Relaxed structures: Pm-3m LaZn(111) on Fm-3m CaF2(111)

4 cells of LaZn(111) on 7 of CaF2(111), with [1-10] along [2-31]; the film is strained by −3.9% and −3.9% in the plane and +4.1% along its normal. The learned potential PET-MAD placed the film on the substrate, for up to three pairs of terminations. DFT then relaxed up to 6 Å on each side of the interface, with the rest of the substrate held and the rest of the film rigid, and the same atoms of each slab alone.

The interface (42 Ca, 84 F, 24 La and 24 Zn atoms), relaxed in r2SCAN+rVV10:
174
Lattice="-1.9187 9.9698 0 -7.6747 -6.6465 0 0 0 44.8" pbc="T T F"
F -5.752 -3.321 6.592
F -7.67 0.002 6.592
F -3.833 0.002 6.592
F -9.589 3.325 6.592
F -5.752 3.325 6.592
F -1.914 3.325 6.592
F -3.833 6.649 6.592
Ca -7.673 -2.217 7.401
Ca -3.835 -2.217 7.401
Ca -5.754 1.106 7.401
Ca -1.917 1.106 7.401
Ca -7.673 4.429 7.401
Ca -3.835 4.429 7.401
Ca -1.917 7.753 7.401
F -7.67 -4.431 8.191
F -5.752 -1.108 8.191
F -1.914 -1.108 8.191
F -7.67 2.216 8.191
F -3.833 2.216 8.191
F -5.752 5.539 8.191
F -1.914 5.539 8.191
F -7.674 -2.216 9.733
F -3.837 -2.216 9.733
F -5.756 1.107 9.733
F -1.918 1.107 9.733
F -7.674 4.431 9.733
F -3.837 4.43 9.733
F -1.918 7.754 9.733
Ca -7.678 -4.432 10.517
Ca -5.76 -1.108 10.517
Ca -1.922 -1.108 10.517
Ca -7.678 2.215 10.517
Ca -3.841 2.215 10.517
Ca -5.76 5.538 10.517
Ca -1.922 5.538 10.517
F -5.756 -3.325 11.306
F -7.675 -0.002 11.306
F -3.837 -0.002 11.306
F -5.756 3.322 11.306
F -1.919 3.322 11.306
F -3.837 6.645 11.306
F -1.919 9.968 11.306
F -7.675 -4.431 12.877
F -5.756 -1.108 12.877
F -1.919 -1.108 12.877
F -7.675 2.216 12.877
F -3.837 2.216 12.877
F -5.756 5.539 12.877
F -1.919 5.539 12.877
Ca -5.756 -3.323 13.66
Ca -7.675 0 13.66
Ca -3.837 0 13.66
Ca 0 0 13.66
Ca -5.756 3.323 13.66
Ca -1.919 3.323 13.66
Ca -3.837 6.646 13.66
F -7.675 -2.216 14.444
F -3.837 -2.216 14.444
F -5.756 1.108 14.444
F -1.919 1.108 14.444
F -7.675 4.431 14.444
F -3.837 4.431 14.444
F -1.919 7.754 14.444
F -5.756 -3.323 16.01
F -7.675 0 16.01
F -3.837 0 16.01
F 0 0 16.01
F -5.756 3.323 16.01
F -1.919 3.323 16.01
F -3.837 6.646 16.01
Ca -7.675 -2.216 16.794
Ca -3.837 -2.216 16.794
Ca -5.756 1.108 16.794
Ca -1.919 1.108 16.794
Ca -7.675 4.431 16.794
Ca -3.837 4.431 16.794
Ca -1.919 7.754 16.794
F -7.675 -4.431 17.577
F -5.756 -1.108 17.577
F -1.919 -1.108 17.577
F -7.675 2.216 17.577
F -3.837 2.216 17.577
F -5.756 5.539 17.577
F -1.919 5.539 17.577
F -7.685 -2.205 19.143
F -3.827 -2.203 19.136
F -5.762 1.093 19.145
F -1.919 1.108 19.149
F -7.691 4.432 19.136
F -3.833 4.415 19.136
F -1.903 7.755 19.145
Ca -7.678 -4.417 19.921
Ca -5.758 -1.102 19.928
Ca -1.905 -1.112 19.918
Ca -7.678 2.208 19.93
Ca -3.849 2.208 19.924
Ca -5.759 5.537 19.902
Ca -1.911 5.535 19.927
F -7.656 -6.631 20.727
F -5.748 -3.289 20.669
F -3.832 -0.022 20.727
F -5.792 3.313 20.675
F -1.945 3.33 20.731
F -3.812 6.62 20.665
F -7.674 -0.005 20.765
F -7.602 -4.336 22.229
F -1.884 -1.221 22.231
F -3.955 2.235 22.243
F -5.759 5.54 22.176
F -5.769 -1.122 22.32
F -7.657 2.196 22.317
F -1.919 5.555 22.314
Ca -7.628 -6.52 23.04
Ca -5.78 -3.292 23.017
Ca -3.743 -0.092 23.041
Ca -5.781 3.291 23.024
Ca -3.803 6.641 22.999
Ca -2.044 3.3 23.055
Ca -7.677 -0.01 23.151
F -1.912 1.11 23.271
F -3.814 -2.458 23.899
F -5.653 0.979 23.946
F -4.045 4.529 23.88
F -7.514 4.553 23.855
F -1.876 7.894 23.94
F -7.831 -2.251 23.961
La -5.739 5.582 25.972
La -5.108 0.599 26.401
Zn -1.93 1.111 26.36
La -1.841 8.529 26.406
La -8.427 -2.546 26.478
Zn -6.674 2.995 27.42
Zn -5.561 -2.37 27.514
Zn -3.129 6.046 27.512
La -6.978 -5.012 28.346
La -2.753 -1.291 28.338
La -3.67 3.148 28.359
La -7.658 0.06 28.452
Zn -5.734 5.639 28.973
Zn -4.867 0.585 29.693
Zn -0.921 3.992 29.68
Zn -1.842 8.855 29.694
La -1.901 1.153 30.631
La -6.661 2.949 30.597
La -2.967 6.124 30.648
La -5.667 -2.238 30.653
Zn -6.698 -4.933 31.682
Zn -2.861 -1.609 31.682
Zn -7.657 0.052 31.682
Zn -3.82 3.376 31.682
La -4.779 0.606 32.805
La -0.942 3.929 32.805
La -5.738 5.591 32.805
La -1.901 8.914 32.805
Zn -5.735 -2.161 33.958
Zn -1.898 1.163 33.958
Zn -6.694 2.824 33.958
Zn -2.857 6.148 33.958
La -6.699 -4.932 34.922
La -2.862 -1.609 34.922
La -7.659 0.053 34.922
La -3.821 3.376 34.922
Zn -4.784 0.602 36.288
Zn -0.946 3.925 36.288
Zn -5.743 5.587 36.288
Zn -1.906 8.91 36.288
La -5.743 -2.171 37.414
La -1.906 1.153 37.414
La -6.703 2.814 37.414
La -2.865 6.137 37.414
Zn -6.704 -4.939 37.853
Zn -2.867 -1.616 37.853
Zn -7.664 0.046 37.853
Zn -3.826 3.369 37.853

The strained slab of Pm-3m LaZn(111) alone (24 La and 24 Zn atoms), relaxed in r2SCAN+rVV10:
48
Lattice="-1.9187 9.9698 0 -7.6747 -6.6465 0 0 0 25.6" pbc="T T F"
La -4.796 0.579 7.021
La -0.959 3.902 7.021
La -5.756 5.564 7.021
La -1.918 8.887 7.021
Zn -5.757 -2.191 8.08
Zn -1.919 1.132 8.08
Zn -6.716 2.794 8.08
Zn -2.879 6.117 8.08
La -6.713 -4.941 9.219
La -2.875 -1.617 9.219
La -7.672 0.044 9.219
La -3.835 3.368 9.219
Zn -4.794 0.605 10.208
Zn -0.957 3.928 10.208
Zn -5.753 5.59 10.208
Zn -1.916 8.913 10.208
La -5.757 -2.168 11.418
La -1.92 1.155 11.418
La -6.717 2.817 11.418
La -2.879 6.14 11.418
Zn -6.717 -4.935 12.429
Zn -2.88 -1.612 12.429
Zn -7.677 0.05 12.429
Zn -3.839 3.373 12.429
La -4.799 0.604 13.553
La -0.961 3.927 13.553
La -5.758 5.589 13.553
La -1.92 8.912 13.553
Zn -5.755 -2.163 14.706
Zn -1.917 1.16 14.706
Zn -6.714 2.822 14.706
Zn -2.877 6.145 14.706
La -6.719 -4.935 15.669
La -2.882 -1.612 15.669
La -7.678 0.05 15.669
La -3.841 3.373 15.669
Zn -4.803 0.599 17.036
Zn -0.966 3.922 17.036
Zn -5.762 5.584 17.036
Zn -1.925 8.907 17.036
La -5.763 -2.173 18.161
La -1.925 1.15 18.161
La -6.722 2.812 18.161
La -2.885 6.135 18.161
Zn -6.724 -4.942 18.6
Zn -2.886 -1.619 18.6
Zn -7.683 0.043 18.6
Zn -3.846 3.366 18.6

The interface (42 Ca, 84 F, 24 La and 24 Zn atoms), relaxed in r2SCAN+rVV10:
174
Lattice="-1.9187 9.9698 0 -7.6747 -6.6465 0 0 0 44.8" pbc="T T F"
F -5.752 -3.321 6.651
F -7.67 0.002 6.651
F -3.833 0.002 6.651
F -9.589 3.325 6.651
F -5.752 3.325 6.651
F -1.914 3.325 6.651
F -3.833 6.649 6.651
Ca -7.673 -2.217 7.46
Ca -3.835 -2.217 7.46
Ca -5.754 1.106 7.46
Ca -1.917 1.106 7.46
Ca -7.673 4.429 7.46
Ca -3.835 4.429 7.46
Ca -1.917 7.753 7.46
F -7.67 -4.431 8.25
F -5.752 -1.108 8.25
F -1.914 -1.108 8.25
F -7.67 2.216 8.25
F -3.833 2.216 8.25
F -5.752 5.539 8.25
F -1.914 5.539 8.25
F -7.674 -2.216 9.792
F -3.837 -2.216 9.792
F -5.756 1.107 9.792
F -1.918 1.107 9.792
F -7.674 4.431 9.792
F -3.837 4.43 9.792
F -1.918 7.754 9.792
Ca -7.678 -4.432 10.576
Ca -5.76 -1.108 10.576
Ca -1.922 -1.108 10.576
Ca -7.678 2.215 10.576
Ca -3.841 2.215 10.576
Ca -5.76 5.538 10.576
Ca -1.922 5.538 10.576
F -5.756 -3.325 11.365
F -7.675 -0.002 11.365
F -3.837 -0.002 11.365
F -5.756 3.322 11.365
F -1.919 3.322 11.365
F -3.837 6.645 11.365
F -1.919 9.968 11.365
F -7.675 -4.431 12.936
F -5.756 -1.108 12.936
F -1.919 -1.108 12.936
F -7.675 2.216 12.936
F -3.837 2.216 12.936
F -5.756 5.539 12.936
F -1.919 5.539 12.936
Ca -5.756 -3.323 13.719
Ca -7.675 0 13.719
Ca -3.837 0 13.719
Ca 0 0 13.719
Ca -5.756 3.323 13.719
Ca -1.919 3.323 13.719
Ca -3.837 6.646 13.719
F -7.675 -2.216 14.502
F -3.837 -2.216 14.502
F -5.756 1.108 14.502
F -1.919 1.108 14.502
F -7.675 4.431 14.502
F -3.837 4.431 14.502
F -1.919 7.754 14.502
F -5.756 -3.323 16.069
F -7.675 0 16.069
F -3.837 0 16.069
F 0 0 16.069
F -5.756 3.323 16.069
F -1.919 3.323 16.069
F -3.837 6.646 16.069
Ca -7.675 -2.216 16.852
Ca -3.837 -2.216 16.852
Ca -5.756 1.108 16.852
Ca -1.919 1.108 16.852
Ca -7.675 4.431 16.852
Ca -3.837 4.431 16.852
Ca -1.919 7.754 16.852
F -7.675 -4.431 17.636
F -5.756 -1.108 17.636
F -1.919 -1.108 17.636
F -7.675 2.216 17.636
F -3.837 2.216 17.636
F -5.756 5.539 17.636
F -1.919 5.539 17.636
F -7.674 -2.21 19.186
F -3.824 -2.214 19.198
F -5.755 1.106 19.191
F -1.923 1.106 19.215
F -7.693 4.43 19.211
F -3.835 4.438 19.196
F -1.905 7.752 19.206
Ca -5.753 5.549 19.946
Ca -7.674 -4.412 19.96
Ca -5.753 -1.097 20.005
Ca -1.937 -1.123 19.993
Ca -7.676 2.175 20.003
Ca -3.845 2.22 19.962
Ca -1.876 5.557 20.007
F -5.791 3.318 20.733
F -5.767 -3.261 20.757
F -7.61 -0.037 20.808
F -3.864 -0.012 20.782
F -1.938 3.368 20.76
F -3.769 6.631 20.774
F -1.942 9.943 20.777
F -7.665 -4.365 22.235
F -5.769 5.61 22.181
F -3.878 2.198 22.255
F -2.066 -1.197 22.36
F -7.693 2.096 22.375
F -1.774 5.628 22.449
F -5.693 -1.124 22.591
Ca -7.678 -6.584 23.04
Ca -5.77 3.393 23.019
Ca -5.764 -3.386 23.115
Ca -1.956 3.328 23.068
Ca -3.813 6.604 23.116
Ca -3.773 0.112 23.161
Ca -7.635 0.018 23.413
F -3.866 4.438 23.598
F -1.853 1.16 23.69
F -7.67 4.408 23.665
F -5.631 1.283 24.04
F -2.107 7.984 24.106
F -7.716 -2.512 24.166
F -3.833 -3.211 24.428
Zn -3.452 4.027 26.344
Zn -8.141 4.401 26.394
Zn -3.296 -0.752 26.482
La -5.205 1.388 26.498
La -8.149 -2.926 26.647
La -2.265 8.623 26.574
Zn -7.781 -0.015 26.653
La -5.672 6.179 26.75
Zn -5.675 -1.454 27.966
Zn -2.539 5.906 27.957
Zn -2.136 1.198 28.149
Zn -7.208 2.862 28.198
La -6.761 -4.57 29.184
La -2.826 -1.649 29.34
La -4.101 3.57 29.259
La -7.747 0.195 29.577
Zn -4.753 0.617 29.652
Zn -1.23 4.072 29.942
Zn -1.919 9.249 29.988
Zn -5.903 5.733 30.467
La -5.85 -1.997 31.431
La -2.013 1.326 31.431
La -6.81 2.988 31.431
La -2.972 6.311 31.431
Zn -6.81 -4.767 32.554
Zn -2.972 -1.444 32.554
Zn -7.769 0.218 32.554
Zn -3.932 3.541 32.554
La -4.893 0.771 33.582
La -1.056 4.094 33.582
La -5.853 5.756 33.582
La -2.015 9.079 33.582
Zn -5.855 -1.998 34.829
Zn -2.018 1.326 34.829
Zn -6.814 2.987 34.829
Zn -2.977 6.311 34.829
La -6.82 -4.772 35.837
La -2.982 -1.448 35.837
La -7.779 0.213 35.837
La -3.942 3.537 35.837
Zn -4.9 0.764 36.948
Zn -1.062 4.087 36.948
Zn -5.859 5.749 36.948
Zn -2.022 9.072 36.948
La -5.861 -2.006 37.998
La -2.023 1.317 37.998
La -6.82 2.979 37.998
La -2.983 6.302 37.998

The strained slab of Pm-3m LaZn(111) alone (24 La and 24 Zn atoms), relaxed in r2SCAN+rVV10:
48
Lattice="-1.9187 9.9698 0 -7.6747 -6.6465 0 0 0 25.6" pbc="T T F"
Zn -6.383 -5.267 6.847
Zn -3.485 4.055 6.957
Zn -3.292 -1.119 7.153
Zn -7.784 -0.005 7.16
La -4.976 1.298 7.228
La -2.159 8.915 7.482
La -8.295 -2.957 7.617
La -5.752 5.902 7.694
Zn -5.619 -1.534 8.55
Zn -2.609 6.033 8.506
Zn -7.011 3.071 8.741
Zn -2.163 1.155 8.795
La -6.792 -4.558 9.903
La -3.96 3.57 9.949
La -2.798 -1.682 9.99
La -7.701 0.245 10.048
Zn -4.699 0.644 10.331
Zn -1.906 9.227 10.771
Zn -1.107 4.136 10.87
Zn -5.865 5.701 11.056
La -5.807 -1.978 12.058
La -1.97 1.345 12.058
La -6.767 3.006 12.058
La -2.929 6.33 12.058
Zn -6.767 -4.748 13.181
Zn -2.929 -1.425 13.181
Zn -7.726 0.237 13.181
Zn -3.889 3.56 13.181
La -4.85 0.79 14.209
La -1.013 4.113 14.209
La -5.81 5.775 14.209
La -1.972 9.098 14.209
Zn -5.812 -1.979 15.456
Zn -1.974 1.344 15.456
Zn -6.771 3.006 15.456
Zn -2.934 6.329 15.456
La -6.776 -4.753 16.464
La -2.939 -1.43 16.464
La -7.736 0.232 16.464
La -3.898 3.555 16.464
Zn -4.857 0.783 17.575
Zn -1.019 4.106 17.575
Zn -5.816 5.768 17.575
Zn -1.979 9.091 17.575
La -5.818 -1.987 18.625
La -1.98 1.336 18.625
La -6.777 2.998 18.625
La -2.94 6.321 18.625
